Relaxed structures: amorphous Zr51Ni29Cu13W7

A learned potential made each cell by melting and quenching, and DFT then relaxed it at 0 K.

A cell of the glass, with its volume free (Cu12Ni28W7Zr49), relaxed in r2SCAN:
96
Lattice="11.8441 0 0 0 11.8441 0 0 0 11.8441" pbc="T T T"
W 8.778 8.89 0.12
Cu 4.544 2.248 0.177
Ni 9.098 2.232 0.209
Ni 3.803 7.639 0.226
Cu 7.29 11.017 0.296
Zr 10.18 11.712 0.713
Cu 6.731 3.928 0.834
Zr 4.26 5.149 0.779
W 8.18 6.515 0.79
Zr 2.063 3.052 1.343
Zr 5.934 8.539 1.289
Zr 1.52 7.283 1.429
Ni 11.453 2.097 1.551
Ni 0.585 10.105 1.561
Zr 7.157 1.375 1.823
Ni 3.622 0.749 1.927
Zr 9.631 4.263 1.89
Ni 0.395 4.927 1.877
Zr 10.482 8.341 2.073
Ni 5.659 10.917 2.28
Zr 3.147 9.777 2.354
Ni 4.025 7.212 2.702
Zr 1.18 0.341 2.925
Zr 4.899 2.942 2.854
Ni 7.884 8.161 2.922
Zr 6.243 5.848 2.984
Zr 8.161 10.583 3.014
Ni 7.563 3.574 3.399
Zr 9.834 1.339 3.452
Ni 10.93 10.756 3.474
Zr 2.823 5.067 3.614
Ni 0.671 8.726 3.575
W 8.909 6.234 3.872
Cu 2.708 2.082 4.142
Zr 0.226 3.21 4.093
Zr 4.586 0.065 4.289
Zr 11.696 6.213 4.254
Zr 5.4 8.721 4.476
Cu 2.562 7.627 4.588
W 9.5 4.005 4.996
Zr 10.208 8.944 5.121
Zr 7.394 1.744 5.203
Zr 1.654 10.18 5.349
Cu 4.514 6.319 5.353
Ni 7.775 7.897 5.39
Ni 9.509 11.486 5.464
W 0.207 0.822 5.591
Zr 4.463 3.317 5.776
Zr 6.959 5.079 5.816
Ni 0.656 7.93 6.124
Ni 1.836 2.978 6.21
Zr 7.346 10.486 6.18
Ni 9.904 1.847 6.36
Ni 4.406 10.22 6.388
Ni 5.579 0.712 6.619
Zr 2.116 5.473 6.706
Zr 2.973 0.677 6.841
Zr 9.577 6.373 6.802
Zr 11.4 3.842 7.139
Ni 8.749 3.748 7.439
Zr 3.288 8.16 7.379
Ni 9.068 9 7.468
Zr 11.24 10.91 7.539
Ni 7.955 0.614 7.723
W 4.994 5.478 7.74
Zr 6.434 7.985 7.653
Zr 6.334 2.747 8.087
Ni 3.413 3.454 8.2
Ni 7.424 5.517 8.433
Zr 0.159 7.469 8.507
Zr 5.484 11.033 8.631
Zr 1.153 1.865 8.77
Zr 9.684 1.86 9.076
Ni 10.248 5.085 9.123
Zr 2.321 10.639 9.217
Cu 0.872 4.778 9.3
W 3.886 1.326 9.609
Zr 8.921 7.53 9.591
Zr 8.722 10.676 9.596
Zr 3.244 5.869 9.697
Cu 11.381 0.046 10.037
Cu 4.176 8.738 9.997
Cu 5.144 3.87 10.226
Ni 1.761 7.809 10.451
Cu 6.548 9.287 10.452
Zr 6.799 1.415 10.6
Ni 2.592 3.251 10.644
Zr 8.306 4.29 10.551
Zr 6.099 6.588 10.583
Zr 11.534 9.367 11.03
Zr 11.443 3.223 11.165
Zr 10.868 6.371 11.476
Cu 1.558 5.27 11.597
Zr 1.657 0.416 11.681
Ni 2.396 9.649 11.745
Zr 4.621 11.205 11.664

A cell of the glass, with its volume free (Cu14Ni29W7Zr52), relaxed in r2SCAN:
102
Lattice="12.0926 0 0 0 12.0926 0 0 0 12.0926" pbc="T T T"
Zr 7.939 2.442 0.085
Zr 3.307 3.257 0.096
W 6.778 10.633 0.377
Ni 0 12.003 0.488
Cu 2.511 0.454 0.958
Ni 9.349 9.244 1.082
Cu 1.414 4.937 1.216
Cu 1.557 10.15 1.245
Zr 0.307 7.484 1.345
Ni 3.068 7.992 1.28
Zr 10.673 4.575 1.423
Zr 4.414 5.822 1.427
Cu 5.649 3.323 1.597
Zr 7.019 8.135 1.624
Zr 0.609 2.122 1.66
Ni 8.143 5.278 1.721
Zr 4.463 10.287 1.801
W 6.681 0.909 2.271
Zr 11.21 10.403 2.397
Zr 9.728 1.088 2.545
Cu 4.097 1.424 2.568
W 9.816 6.817 2.744
W 7.899 10.895 2.727
Cu 7.917 3.219 2.805
Ni 2.532 6.341 3.127
Cu 4.752 7.788 3.161
Zr 2.739 3.656 3.346
Ni 11.288 2.969 3.508
Ni 8.931 8.853 3.575
Zr 2.081 12 3.585
Zr 1.869 8.698 3.702
Zr 0.113 5.724 3.924
Zr 6.999 6.008 3.852
Ni 11.782 0.611 4.061
Ni 4.475 5.342 4.235
Ni 11.422 8.419 4.165
Zr 5.656 3.003 4.36
Ni 4.045 9.809 4.394
Zr 9.531 4.312 4.709
Zr 5.214 11.928 4.82
Zr 7.87 1.187 4.88
Ni 0.265 10.517 4.86
Zr 6.776 9.12 4.988
Zr 9.642 10.857 5.197
Ni 10.232 1.796 5.485
Zr 0.538 2.973 5.55
Cu 2.213 5.235 5.642
Zr 9.754 7.202 5.578
Zr 4.017 7.384 5.742
Cu 7.481 3.732 6.248
Zr 3.126 1.666 6.301
Zr 2.342 10.338 6.283
Ni 11.551 5.179 6.488
Ni 11.17 9.416 6.661
Ni 4.95 9.591 6.722
Zr 11.949 0.24 6.831
Zr 0.755 7.402 6.828
Zr 4.641 4.41 6.859
Zr 7.168 6.481 6.898
Ni 8.647 9.149 6.901
Ni 7.12 11.282 6.89
W 5.904 1.636 7.019
Cu 8.695 1.129 7.477
Ni 9.337 5.267 7.743
Zr 10.595 2.997 7.927
Ni 2.919 6.384 7.938
Ni 5.208 7.395 8.134
Zr 1.749 4.265 8.222
Zr 4.534 11.528 8.189
Ni 1.122 1.952 8.407
Ni 2.052 11.943 8.491
W 0.429 9.979 8.606
Zr 9.656 10.877 8.583
Zr 6.788 9.349 8.675
Zr 9.974 7.621 8.764
Zr 3.178 8.726 8.841
Zr 7.2 3.53 8.882
Cu 11.641 5.5 8.912
Zr 4.099 2.23 9.236
Ni 0.67 7.649 9.468
W 7.492 6.576 9.606
Zr 7.066 0.406 9.653
Zr 4.753 5.431 9.725
Ni 9.335 1.667 9.918
Zr 11.735 0.433 10.073
Zr 9.572 4.531 10.384
Ni 5.048 10.598 10.543
Ni 2.032 1.509 10.739
Cu 8.405 9.221 10.765
Zr 0.373 3.509 10.863
Zr 2.263 6.132 10.892
Zr 2.471 11.095 10.89
Ni 5.689 3.082 11.097
Zr 11.453 9.52 11.137
Ni 11.766 6.166 11.247
Zr 5.111 8.172 11.311
Cu 1.975 8.634 11.391
Zr 6.826 5.356 11.791
Zr 9.459 7.059 11.937
Zr 9.294 11.621 11.933
Zr 5.038 0.749 12.048
Cu 10.597 2.016 12.09

A cell of the glass, with its volume free (Cu12Ni29W7Zr50), relaxed in r2SCAN:
98
Lattice="11.9416 0 0 0 11.9416 0 0 0 11.9416" pbc="T T T"
Ni 3.903 1.426 0.107
Zr 10.942 9.447 0.112
W 3.684 6.194 0.204
Zr 5.817 11.386 0.248
Zr 10.69 3.435 0.26
W 1.444 4.861 0.306
Zr 9.37 6.686 0.528
Ni 10.824 0.098 0.699
Zr 7.634 3.958 0.673
Zr 1.77 8.141 0.661
Zr 1.339 1.533 0.969
Ni 11.723 6.334 1.268
Zr 8.074 9.419 1.342
Zr 8.478 0.755 1.375
Zr 5.02 8.244 1.641
Zr 3.326 10.759 1.771
W 3.047 3.622 1.869
W 5.136 5.114 2.036
Zr 5.763 2.16 2.137
Ni 7.17 6.53 2.091
Ni 3.584 1.145 2.611
Zr 0.517 10.853 2.623
Ni 9.934 10.631 2.736
W 10.992 1.405 2.839
Zr 0.206 4.189 2.941
Zr 11.57 7.935 3.101
Zr 2.68 6.328 3.17
Ni 2.336 8.978 3.29
Zr 6.307 10.971 3.285
Zr 8.967 2.92 3.427
Zr 9.206 5.875 3.421
Ni 6.526 8.286 3.617
Cu 6.846 4.498 3.882
Zr 1.571 1.567 4.156
Ni 5.128 6.303 4.318
Zr 8.774 8.85 4.338
Zr 4.316 3.596 4.617
Zr 8.912 0.072 4.706
Cu 6.692 1.91 4.761
Ni 11.51 11.742 4.846
Zr 4.158 0.241 4.888
Ni 1.857 4.001 5.007
Ni 0.889 6.188 5.039
Zr 4.376 8.843 5.017
Ni 2.044 10.917 5.029
Ni 10.834 4.57 5.117
Cu 7.209 6.756 5.402
Cu 10.843 9.693 5.614
Zr 10.974 2.136 5.817
Zr 1.355 8.682 5.821
Ni 6.892 9.72 5.757
Zr 10.646 6.935 5.945
Zr 8.431 4.495 6.272
Zr 3.285 5.958 6.426
Cu 8.313 1.859 6.731
Zr 6.308 0.023 6.81
Cu 5.654 2.624 6.918
Cu 5.795 5.164 6.864
Zr 2.826 2.092 7.086
Ni 8.586 7.912 7.051
Zr 0.468 11.529 7.278
Zr 0.587 4.478 7.351
Zr 8.931 10.419 7.453
Zr 3.625 10.646 7.711
Ni 0.845 6.95 7.756
Zr 6.052 8.186 7.76
W 3.236 8.112 7.93
Cu 11.074 8.644 7.929
Ni 10.059 0.622 8.086
Ni 0.328 2.014 8.178
W 10.041 5.831 8.35
Ni 4.032 3.829 8.529
Cu 7.519 6.131 8.478
Zr 9.823 3.023 8.785
Ni 7.43 1.123 8.889
Zr 6.782 3.734 9.158
Ni 4.986 6.12 9.168
Cu 6.214 10.658 9.223
Ni 1.96 0.311 9.296
Zr 4.774 1.129 9.465
Ni 10.736 10.448 9.469
Zr 2.519 5.932 9.619
Zr 1.259 9.437 9.593
Zr 9.018 8.185 9.729
Ni 11.85 4.245 9.914
Zr 2.011 2.825 10.119
Zr 11.463 0.816 10.344
Zr 11.673 6.759 10.414
Ni 9.067 5.08 10.483
Zr 4.317 8.763 10.493
Zr 8.514 11.427 10.49
Ni 8.829 2.161 10.886
Cu 3.284 11.179 10.912
Cu 6.869 9.06 11.005
Zr 6.472 6.39 11.198
Ni 6.552 1.768 11.295
Zr 4.699 3.746 11.322
Ni 1.06 10.996 11.804

A cell of the glass, with its volume free (Cu14Ni29W7Zr52), relaxed in r2SCAN:
102
Lattice="12.1133 0 0 0 12.1133 0 0 0 12.1133" pbc="T T T"
Zr 8.195 3.422 0.04
Ni 11.498 6.498 0.145
Zr 0.336 0.055 0.392
Ni 9.199 7.129 0.503
Zr 5.261 4.346 0.644
Zr 7.398 9.196 0.585
Ni 4.754 1.858 0.706
Ni 1.787 7.652 0.713
Zr 11.668 9.096 0.726
Zr 2.158 2.655 0.884
Ni 2.841 11.981 1.016
Zr 4.464 7.577 1.125
Zr 7.288 0.504 1.161
Cu 9.988 1.031 1.296
Ni 10.098 5.069 1.324
Ni 2.997 5.408 1.333
Zr 7.59 5.697 2.042
Cu 4.851 10.056 2.063
Zr 0.586 5.599 2.245
Ni 9.127 10.849 2.237
Zr 2.141 9.826 2.521
Cu 9.103 3.08 2.572
Zr 4.381 0.615 2.811
Ni 6.555 7.922 2.779
Zr 11.833 2.4 2.881
Ni 2.537 7.28 2.979
Zr 9.464 8.272 2.968
Zr 6.385 2.967 3.179
Cu 4.937 5.631 3.165
Zr 11.431 11.045 3.191
Cu 1.73 0.656 3.349
Zr 2.899 3.605 3.483
Cu 0.1 8.225 3.506
Zr 6.972 10.412 3.545
Zr 10.094 5.216 3.932
Zr 8.904 0.82 4.035
Zr 4.653 8.124 4.358
Cu 4.045 10.781 4.459
Ni 0.39 4.38 4.635
Ni 2.91 5.898 4.736
Ni 10.38 2.742 4.94
Zr 7.302 6.216 4.978
Ni 7.913 8.54 5.055
Cu 2.245 8.814 5.193
Ni 11.227 0.269 5.284
Zr 6.094 0.828 5.482
W 3.467 1.598 5.545
Cu 10.268 7.672 5.507
Cu 11.927 9.549 5.572
Zr 4.948 4.109 5.669
Zr 7.941 3.386 5.756
Zr 0.627 6.659 5.796
Zr 1.728 11.506 5.838
Zr 0.608 2.241 5.913
Ni 6.73 10.326 6.092
Zr 9.4 10.41 6.183
Ni 2.396 4.073 6.276
Cu 6.109 7.963 6.685
Zr 10.378 4.675 6.913
Zr 4.366 10.154 7.011
Zr 3.608 6.678 7.089
Zr 9.781 1.33 7.246
Ni 11.697 11.357 7.472
Zr 8.885 7.258 7.684
Ni 6.161 2.68 7.799
W 4.435 0.836 7.903
Cu 2.173 1.896 7.955
Zr 6.41 5.618 8.012
Zr 1.347 9.072 7.973
Ni 10.809 9.182 7.951
Zr 7.159 11.965 8.127
Zr 0.822 4.402 8.386
W 11.623 6.947 8.374
Zr 3.894 3.774 8.605
Cu 2.252 11.396 8.624
Ni 9.48 10.996 8.932
Zr 8.258 3.41 9.036
Ni 1.997 6.682 8.955
Ni 3.729 8.686 9.115
Zr 6.744 8.891 9.117
Zr 0.082 0.979 9.223
Ni 10.746 3.023 9.426
W 4.794 10.989 9.612
Ni 5.998 4.214 10.174
Zr 10.288 5.519 10.178
W 11.792 10.536 10.155
Zr 4.295 6.472 10.32
Zr 9.744 8.569 10.368
Zr 6.008 1.641 10.482
Ni 1.287 2.907 10.482
Zr 3.031 0.944 10.628
Zr 9.203 0.94 10.565
Cu 0.515 7.951 10.563
Ni 7.345 11.028 10.709
Zr 7.287 6.363 11.026
Ni 3.641 3.621 11.084
Ni 5.311 8.927 11.174
Zr 2.513 9.745 11.235
Zr 1.548 5.493 11.256
Zr 11.363 3.21 12.039
W 9.853 10.904 11.96
W 5.092 11.39 12.038

A cell of the glass, with its volume free (Cu12Ni29W7Zr50), relaxed in r2SCAN:
98
Lattice="11.9462 0 0 0 11.9462 0 0 0 11.9462" pbc="T T T"
Zr 2.994 9.695 0.015
Zr 6.445 1.754 0.123
W 0.102 11.144 0.163
Zr 5.113 4.495 0.306
Ni 4.783 6.971 0.365
Zr 8.202 6.422 0.669
Zr 1.924 3.455 1.218
Zr 10.246 3.887 1.263
Zr 6.336 8.752 1.291
Zr 9.727 9.327 1.25
Ni 7.514 11.168 1.284
Ni 0.589 5.542 1.535
Zr 0.641 8.102 1.833
Ni 7.362 3.572 1.916
Zr 4.869 11.504 2.048
Ni 10.412 6.631 2.226
Zr 1.514 0.532 2.252
Ni 3.329 5.235 2.265
Ni 11.716 2.364 2.63
Ni 2.59 10.148 2.588
Zr 3.602 7.745 2.698
Ni 0.093 10.415 2.733
W 7.326 1.173 2.808
Zr 4.591 2.599 2.764
Zr 6.116 5.775 2.818
Zr 10.149 0.195 2.923
Cu 8.8 5.123 3.323
W 8.292 7.714 3.302
Ni 9.238 2.707 3.503
Ni 11.215 4.461 3.859
Zr 7.351 10.298 3.932
Zr 1.311 5.886 4.042
W 10.138 9.425 4.038
Cu 3.114 0.434 4.308
Ni 5.824 7.868 4.364
Zr 1.686 2.794 4.509
W 5.685 0.495 4.701
Zr 1.239 8.985 4.685
Zr 6.818 3.365 4.792
Zr 4.228 9.982 4.872
Ni 11.101 2.184 5.019
Zr 4.12 5.073 4.989
Cu 7.493 6.04 5.208
Zr 10.354 6.963 5.189
Zr 0.298 11.885 5.3
Ni 4.336 2.495 5.353
Zr 8.479 0.84 5.519
Cu 3.405 7.51 5.578
Zr 9.47 4.122 5.834
Ni 7.876 8.414 5.808
Cu 1.012 7.104 6.573
Zr 9.595 10.135 6.674
Ni 2.651 3.648 6.829
Zr 0.292 4.445 6.905
Ni 11.92 9.258 6.889
Cu 2.111 10.509 6.946
Zr 3.359 0.878 7.03
Cu 6.213 1.4 6.997
Zr 5.827 7.096 6.997
Ni 0.984 1.806 7.198
Zr 5.967 10.541 7.242
Ni 7.375 4.607 7.284
Ni 8.709 6.575 7.393
Zr 10.453 1.715 7.543
Ni 3.821 8.915 7.512
Zr 5.035 3.803 7.681
Ni 11.796 11.392 7.845
Zr 2.96 6.13 7.998
Zr 10.932 7.372 8.297
Zr 7.869 8.723 8.682
Zr 8.252 11.776 8.835
Zr 7.651 2.619 8.946
Zr 1.682 8.805 9.036
Zr 9.878 4.724 9.106
W 4.973 0.981 9.236
Ni 0.681 5.556 9.263
Ni 3.761 10.722 9.261
Cu 0.054 2.897 9.357
Zr 1.564 0.1 9.549
Zr 2.637 3.23 9.644
Zr 6.924 5.687 9.688
Cu 10.901 0.608 9.845
Ni 4.398 5.569 9.947
Zr 4.911 8.202 9.881
Zr 10.601 9.919 9.924
Ni 5.292 3.226 10.195
Ni 9.008 7.294 10.316
Cu 9.912 2.647 10.719
Zr 5.915 11.021 10.935
Cu 8.058 9.508 11.194
Ni 0.318 4.274 11.288
Ni 0.544 8.813 11.307
Cu 7.97 3.909 11.447
Zr 11.161 6.639 11.436
Zr 2.398 6.36 11.498
Zr 3.366 1.001 11.73
W 0.26 1.699 11.819
Zr 9.295 0.321 11.904

A cell of the glass, with its volume free (Cu14Ni29W7Zr52), relaxed in r2SCAN:
102
Lattice="12.1087 0 0 0 12.1087 0 0 0 12.1087" pbc="T T T"
Ni 7.242 0.665 0.246
Ni 8.486 8.381 0.192
Ni 2.134 2.165 0.367
Zr 8.132 3.08 0.62
Ni 8.247 5.754 0.566
Ni 0.434 5.744 0.944
Zr 1.568 8.831 0.918
Cu 5.137 11.693 1.169
Ni 3.93 3.787 1.449
Zr 0.573 0.538 1.461
Zr 9.497 0.48 1.534
Zr 6.339 7.203 1.457
W 4.414 9.145 1.54
Zr 3.22 6.351 1.68
Zr 7.323 10.197 1.744
Zr 10.465 9.57 1.941
Cu 6.222 4.525 2.023
Zr 10.295 5.187 2.047
Cu 2.799 11.076 2.156
Ni 10.481 2.633 2.297
Zr 1.293 3.932 2.478
Cu 8.897 7.469 2.543
Zr 3.335 1.543 2.798
Zr 6.389 1.658 2.791
Cu 0.623 10.286 3.093
Cu 8.25 4.053 3.17
Zr 0.153 7.057 3.285
Ni 4.753 7.261 3.71
Ni 8.73 1.676 3.818
Ni 0.273 2.071 3.816
Zr 4.38 4.353 3.938
Zr 2.769 8.867 3.918
Ni 6.963 5.923 3.998
Zr 5.086 11.002 3.956
Zr 10.989 0.105 4.189
Ni 9.668 8.966 4.447
Zr 8.19 11.194 4.396
Cu 2.504 6.19 4.493
Zr 7.038 8.397 4.551
Zr 10.32 3.51 4.817
Ni 2.202 2.634 4.943
Zr 1.917 12.034 4.95
Ni 0.451 4.653 4.963
Zr 9.604 6.415 5.084
Ni 6.805 0.998 5.262
Zr 7.131 3.657 5.6
Zr 11.982 9.484 5.617
Ni 4.856 8.975 5.825
Zr 4.468 1.621 5.912
Cu 0.544 6.879 5.965
Zr 5.233 6.37 6.114
Ni 9.866 10.883 6.332
Ni 3.642 10.889 6.363
Zr 9.088 1.217 6.629
Zr 2.511 4.465 6.711
Ni 12.085 11.966 6.683
Zr 12.09 2.324 6.823
Zr 2.657 8.089 6.962
Zr 6.301 11.093 6.969
Ni 5.034 4.045 7.081
Zr 8.981 8.75 7.294
Cu 2.254 1.403 7.449
W 7.947 6.034 7.433
Ni 6.534 8.164 7.467
W 9.129 3.783 7.599
Zr 11.502 5.211 7.648
W 6.628 1.808 7.95
Zr 1.801 10.839 8.264
Cu 4.172 0.092 8.438
Ni 8.363 11.611 8.52
Zr 12.023 8.195 8.663
Zr 10.822 11.37 8.746
Ni 1.385 3.619 8.917
W 6.754 4.234 8.856
Cu 1.664 6.108 8.864
Ni 9.855 6.68 8.899
Zr 4.745 9.272 8.935
Zr 4.343 6.13 9.043
Zr 4.063 2.715 9.12
Ni 11.108 3.01 9.277
Cu 7.356 9.673 9.34
Zr 8.931 1.669 9.924
W 2.334 8.649 9.899
Cu 9.722 8.872 9.938
Zr 1.174 1.308 10.138
Zr 7.142 7.251 10.24
Zr 6.137 11.961 10.18
Ni 11.849 5.26 10.278
Zr 9.153 4.79 10.391
Ni 6.632 2.549 10.638
Zr 0.107 10.471 11.15
Cu 1.345 6.867 11.195
Ni 10.947 0.586 11.335
Zr 2.308 4.427 11.301
Zr 8.883 10.807 11.303
Zr 3.237 11.022 11.356
Zr 5.523 4.922 11.544
W 4.184 7.738 11.465
Ni 6.084 9.564 11.586
Zr 10.76 7.224 11.776
Zr 11.44 3.172 11.974
Zr 4.668 1.929 12.075
